Relaxed structures: Fm-3m HoTe(100) on Fm-3m CaS(100)

8 cells of HoTe(100) on 9 of CaS(100), with [010] along [011]; the film is strained by −1.0% and −1.0% in the plane and +0.4% along its normal. The learned potential PET-MAD placed the film on the substrate, for up to three pairs of terminations. DFT then relaxed up to 6 Å on each side of the interface, with the rest of the substrate held and the rest of the film rigid, and the same atoms of each slab alone.

The interface (63 Ca, 32 Ho, 63 S and 32 Te atoms), relaxed in r2SCAN+rVV10:
190
Lattice="12.0579 0 0 0 12.0579 0 0 0 44.8" pbc="T T F"
S 2.013 2.008 7.115
S 6.032 2.008 7.115
S 10.051 2.008 7.115
S 2.013 6.027 7.115
S 6.032 6.027 7.115
S 10.051 6.027 7.115
S 2.013 10.046 7.115
S 6.032 10.046 7.115
S 10.051 10.046 7.115
Ca 0.003 4.017 7.197
Ca 4.023 4.017 7.197
Ca 8.042 4.017 7.197
Ca 0.003 8.036 7.197
Ca 4.023 8.036 7.197
Ca 8.042 8.036 7.197
Ca 0.003 12.055 7.197
Ca 4.023 12.055 7.197
Ca 8.042 12.055 7.197
S 0 -0.001 9.99
S 4.02 -0.001 9.99
S 8.039 -0.001 9.99
Ca 2.012 2.009 9.955
Ca 6.031 2.009 9.955
Ca 10.05 2.009 9.955
S 0 4.019 9.99
S 4.02 4.019 9.99
S 8.039 4.019 9.99
Ca 2.012 6.028 9.955
Ca 6.031 6.028 9.955
Ca 10.05 6.028 9.955
S 0 8.038 9.99
S 4.02 8.038 9.99
S 8.039 8.038 9.99
Ca 2.012 10.047 9.955
Ca 6.031 10.047 9.955
Ca 10.05 10.047 9.955
Ca 0 0 12.813
Ca 4.019 0 12.813
Ca 8.039 0 12.813
S 2.01 2.01 12.813
S 6.029 2.01 12.813
S 10.048 2.01 12.813
Ca 0 4.019 12.813
Ca 4.019 4.019 12.813
Ca 8.039 4.019 12.813
S 2.01 6.029 12.813
S 6.029 6.029 12.813
S 10.048 6.029 12.813
Ca 0 8.039 12.813
Ca 4.019 8.039 12.813
Ca 8.039 8.039 12.813
S 2.01 10.048 12.813
S 6.029 10.048 12.813
S 10.048 10.048 12.813
S 0 0 15.655
S 4.019 0 15.655
S 8.039 0 15.655
Ca 2.01 2.01 15.655
Ca 6.029 2.01 15.655
Ca 10.048 2.01 15.655
S 0 4.019 15.655
S 4.019 4.019 15.655
S 8.039 4.019 15.655
Ca 2.01 6.029 15.655
Ca 6.029 6.029 15.655
Ca 10.048 6.029 15.655
S 0 8.039 15.655
S 4.019 8.039 15.655
S 8.039 8.039 15.655
Ca 2.01 10.048 15.655
Ca 6.029 10.048 15.655
Ca 10.048 10.048 15.655
Ca 0 0 18.497
Ca 4.019 0 18.497
Ca 8.039 0 18.497
S 2.01 2.01 18.497
S 6.029 2.01 18.497
S 10.048 2.01 18.497
Ca 0 4.019 18.497
Ca 4.019 4.019 18.497
Ca 8.039 4.019 18.497
S 2.01 6.029 18.497
S 6.029 6.029 18.497
S 10.048 6.029 18.497
Ca 0 8.039 18.497
Ca 4.019 8.039 18.497
Ca 8.039 8.039 18.497
S 2.01 10.048 18.497
S 6.029 10.048 18.497
S 10.048 10.048 18.497
S 0 0.013 21.317
Ca 6.029 2.021 21.333
S 4.006 4.019 21.318
S 8.051 4.019 21.317
Ca 6.029 6.018 21.332
S 0 8.026 21.318
Ca 1.998 10.048 21.332
Ca 6.029 10.048 21.296
Ca 10.06 10.048 21.333
Ca 2.017 2.002 21.351
Ca 10.041 2.002 21.351
S 0 4.02 21.351
Ca 2.017 6.036 21.352
Ca 10.041 6.036 21.351
S 4.044 8.064 21.357
S 8.014 8.064 21.357
S 4.045 12.033 21.357
S 8.013 12.033 21.357
Ca 0 0.002 24.132
S 6.029 2.024 24.111
Ca 0 4.019 24.125
Ca 4.018 4.019 24.133
Ca 8.04 4.019 24.133
S 6.029 6.015 24.108
Ca 0 8.037 24.133
S 1.995 10.049 24.108
S 10.063 10.049 24.11
Ca 4.009 0.011 24.16
Ca 8.049 0.011 24.159
S 2.031 1.988 24.195
S 10.027 1.988 24.194
S 2.032 6.051 24.199
S 10.026 6.051 24.197
Ca 4.009 8.028 24.16
Ca 8.049 8.028 24.16
S 6.029 10.046 24.732
Te 6.024 1.02 27.548
Te 12.052 0.983 27.463
Te 3.017 4.004 27.464
Te 9.035 4.005 27.464
Te 6.024 6.992 27.548
Te 12.053 7.023 27.465
Te 2.983 10.033 27.548
Te 9.068 10.033 27.549
Ho 6.026 10.036 27.635
Ho 2.951 1.048 28.21
Ho 9.096 1.048 28.211
Ho 6.026 4.005 28.243
Ho 2.952 6.961 28.206
Ho 9.096 6.961 28.207
Ho 12.055 10.033 28.243
Ho 12.054 4.002 28.338
Ho 6.026 1.045 30.591
Ho 12.055 1.016 30.552
Ho 2.984 4.003 30.552
Ho 9.064 4.003 30.552
Ho 6.026 6.964 30.591
Ho 12.055 6.994 30.552
Ho 2.955 10.033 30.591
Ho 9.094 10.033 30.592
Te 6.024 10.033 30.9
Te 3.013 0.987 31.214
Te 9.038 0.987 31.215
Te 6.024 4.004 31.249
Te 3.013 7.02 31.211
Te 9.038 7.02 31.212
Te 12.053 10.034 31.249
Te 12.053 4.005 31.315
Te 6.024 0.988 33.828
Te 12.053 0.988 33.828
Te 3.01 4.003 33.828
Te 9.039 4.003 33.828
Te 6.024 7.017 33.828
Te 12.053 7.017 33.828
Te 3.01 10.032 33.828
Te 9.039 10.032 33.828
Ho 3.011 0.986 34.496
Ho 9.04 0.986 34.496
Ho 6.026 4.001 34.496
Ho 12.054 4.001 34.496
Ho 3.011 7.015 34.496
Ho 9.04 7.015 34.496
Ho 6.026 10.03 34.496
Ho 12.054 10.03 34.496
Ho 6.022 0.99 36.827
Ho 12.051 0.99 36.827
Ho 3.007 4.005 36.827
Ho 9.037 4.005 36.827
Ho 6.022 7.019 36.827
Ho 12.051 7.019 36.827
Ho 3.007 10.034 36.827
Ho 9.037 10.034 36.827
Te 3.008 0.991 37.602
Te 9.037 0.991 37.602
Te 6.023 4.006 37.602
Te 12.052 4.006 37.602
Te 3.008 7.02 37.602
Te 9.037 7.02 37.602
Te 6.023 10.035 37.602
Te 12.052 10.035 37.602

The strained slab of Fm-3m HoTe(100) alone (32 Ho and 32 Te atoms), relaxed in r2SCAN+rVV10:
64
Lattice="12.0579 0 0 0 12.0579 0 0 0 24" pbc="T T F"
Te 6.028 0.979 6.943
Te 12.057 0.979 6.943
Te 3.013 3.993 6.943
Te 9.042 3.993 6.943
Te 6.028 7.008 6.943
Te 12.057 7.008 6.943
Te 3.013 10.022 6.943
Te 9.042 10.022 6.943
Ho 3.013 0.979 7.7
Ho 9.042 0.979 7.7
Ho 6.027 3.993 7.7
Ho 12.056 3.993 7.7
Ho 3.013 7.008 7.7
Ho 9.042 7.008 7.7
Ho 6.027 10.022 7.7
Ho 12.056 10.022 7.7
Ho 0 0.978 10.031
Ho 6.029 0.978 10.031
Ho 3.014 3.993 10.031
Ho 9.043 3.993 10.031
Ho 0 7.007 10.031
Ho 6.029 7.007 10.031
Ho 3.014 10.022 10.031
Ho 9.043 10.022 10.031
Te 3.014 0.979 10.7
Te 9.043 0.979 10.7
Te 0 3.993 10.7
Te 6.029 3.993 10.7
Te 3.014 7.008 10.7
Te 9.043 7.008 10.7
Te 0 10.022 10.7
Te 6.029 10.022 10.7
Te 6.019 0.987 13.316
Te 12.048 0.987 13.316
Te 3.005 4.002 13.316
Te 9.034 4.002 13.316
Te 6.019 7.016 13.316
Te 12.048 7.016 13.316
Te 3.005 10.031 13.316
Te 9.034 10.031 13.316
Ho 3.006 0.985 13.984
Ho 9.035 0.985 13.984
Ho 6.021 4 13.984
Ho 12.05 4 13.984
Ho 3.006 7.014 13.984
Ho 9.035 7.014 13.984
Ho 6.021 10.029 13.984
Ho 12.05 10.029 13.984
Ho 6.017 0.989 16.315
Ho 12.046 0.989 16.315
Ho 3.003 4.004 16.315
Ho 9.032 4.004 16.315
Ho 6.017 7.018 16.315
Ho 12.046 7.018 16.315
Ho 3.003 10.033 16.315
Ho 9.032 10.033 16.315
Te 3.004 0.991 17.09
Te 9.033 0.991 17.09
Te 6.018 4.005 17.09
Te 12.047 4.005 17.09
Te 3.004 7.019 17.09
Te 9.033 7.019 17.09
Te 6.018 10.034 17.09
Te 12.047 10.034 17.09
